Relaxed crystal structures

Sr2CeZrO6 (P21/c), relaxed in r2SCAN:
{"group": "P2_1/n", "cell": {"a": 5.9, "b": 6.015, "c": 8.4, "beta": 90.17}, "sites": [["Sr", "4e", 0.989, 0.0423, 0.2497], ["Zr", "2b", 0.5, 0, 0], ["Ce", "2c", 0, 0.5, 0], ["O", "4e", 0.0937, 0.4671, 0.2587], ["O", "4e", 0.6971, 0.2855, 0.0514], ["O", "4e", 0.2148, 0.1993, 0.9511]]}

NaSrPaZrO6 (P21), relaxed in r2SCAN:
{"group": "P2_1", "cell": {"a": 5.826, "b": 5.892, "c": 8.336, "beta": 90.05}, "sites": [["Sr", "2a", 0.7408, 0.035, 0.0002], ["Na", "2a", 0.7466, 0.9809, 0.5004], ["Zr", "2a", 0.2485, -0.0025, 0.7436], ["Pa", "2a", 0.7515, 0.4966, 0.7425], ["O", "2a", 0.8314, 0.4756, 0.0004], ["O", "2a", 0.6602, 0.5304, 0.4926], ["O", "2a", 0.4595, 0.2762, 0.8033], ["O", "2a", 0.0633, 0.692, 0.7152], ["O", "2a", 0.9475, 0.1826, 0.7158], ["O", "2a", 0.5325, 0.7831, 0.8028]]}

SrZrTiO5 (C2/c), relaxed in r2SCAN:
{"group": "C2/c", "cell": {"a": 7.106, "b": 9.471, "c": 7.607, "beta": 113.75}, "sites": [["Sr", "4e", 0, 0.1723, 0.25], ["Zr", "4b", 0.5, 0, 0.5], ["Ti", "4e", 0, 0.1829, 0.75], ["O", "4e", 0.5, 0.0727, 0.75], ["O", "8f", 0.187, 0.0624, 0.9113], ["O", "8f", 0.3965, 0.2072, 0.3886]]}

Sr2Zr2V2O11 (R32), relaxed in r2SCAN:
{"group": "R32", "cell": {"a": 5.783, "c": 27.727}, "sites": [["Sr", "6c", 0, 0, 0.2541], ["Zr", "6c", 0, 0, 0.3738], ["V", "6c", 0, 0, 0.1087], ["O", "6c", 0, 0, 0.1678], ["O", "9d", 0.5303, 0, 0], ["O", "18f", 0.1109, 0.3214, 0.0874]]}

KSrPaZrO6 (P21), relaxed in r2SCAN:
{"group": "P2_1", "cell": {"a": 5.939, "b": 5.962, "c": 8.47, "beta": 90.18}, "sites": [["Sr", "2a", 0.7508, 0.025, 0.0006], ["K", "2a", 0.7575, 0.9841, 0.4999], ["Zr", "2a", 0.2499, -0.0028, 0.7498], ["Pa", "2a", 0.75, 0.4968, 0.7486], ["O", "2a", 0.8165, 0.4791, -0.0001], ["O", "2a", 0.7053, 0.5017, 0.4919], ["O", "2a", 0.4668, 0.2691, 0.7983], ["O", "2a", 0.0414, 0.7114, 0.7411], ["O", "2a", 0.9678, 0.2046, 0.7407], ["O", "2a", 0.5243, 0.7781, 0.7991]]}

Sr2CeZrO6 (R3), relaxed in r2SCAN:
{"group": "R3", "cell": {"a": 5.88, "c": 15.893}, "sites": [["Sr", "3a", 0, 0, 0.358], ["Sr", "3a", 0, 0, 0.6276], ["Ce", "3a", 0, 0, 0.1426], ["Zr", "3a", 0, 0, 0.8428], ["O", "9b", 0.3272, 0.059, 0.2369], ["O", "9b", 0.7059, 0.9746, 0.754]]}

NaSrPaZrO6 (Pc), relaxed in r2SCAN:
{"group": "Pn", "cell": {"a": 5.82, "b": 5.939, "c": 8.306, "beta": 90.12}, "sites": [["Sr", "2a", 0.992, 0.7953, 0.25], ["Na", "2a", 0.0058, 0.7316, 0.7517], ["Zr", "2a", 0.5017, 0.7461, -0.0007], ["Pa", "2a", 0.0021, 0.2565, 0], ["O", "2a", 0.0897, 0.2236, 0.2538], ["O", "2a", 0.914, 0.2755, 0.7448], ["O", "2a", 0.7075, 0.0389, 0.0439], ["O", "2a", 0.3048, 0.4604, 0.9512], ["O", "2a", 0.2175, 0.9596, 0.9548], ["O", "2a", 0.7967, 0.5538, 0.0455]]}

NaSrPaZrO6 (R3), relaxed in r2SCAN:
{"group": "R3", "cell": {"a": 5.788, "c": 15.834}, "sites": [["Na", "3a", 0, 0, 0.36], ["Sr", "3a", 0, 0, 0.63], ["Pa", "3a", 0, 0, 0.1458], ["Zr", "3a", 0, 0, 0.84], ["O", "9b", 0.3222, 0.0545, 0.2334], ["O", "9b", 0.6962, 0.9713, 0.754]]}

NaSrPaZrO6 (P-1), relaxed in r2SCAN:
{"group": "P-1", "cell": {"a": 5.827, "b": 5.904, "c": 8.33, "alpha": 90.27, "beta": 90.04, "gamma": 90.42}, "sites": [["Sr", "2i", 0.9931, 0.0378, 0.2498], ["Na", "2i", 0.5017, 0.5192, 0.2504], ["Zr", "1d", 0.5, 0, 0], ["Zr", "1g", 0, 0.5, 0.5], ["Pa", "1c", 0, 0.5, 0], ["Pa", "1f", 0.5, 0, 0.5], ["O", "2i", 0.0881, 0.4907, 0.2544], ["O", "2i", 0.4213, 0.957, 0.2454], ["O", "2i", 0.7083, 0.284, 0.0573], ["O", "2i", 0.8105, 0.7995, 0.47], ["O", "2i", 0.1999, 0.191, 0.971], ["O", "2i", 0.2839, 0.71, 0.5567]]}
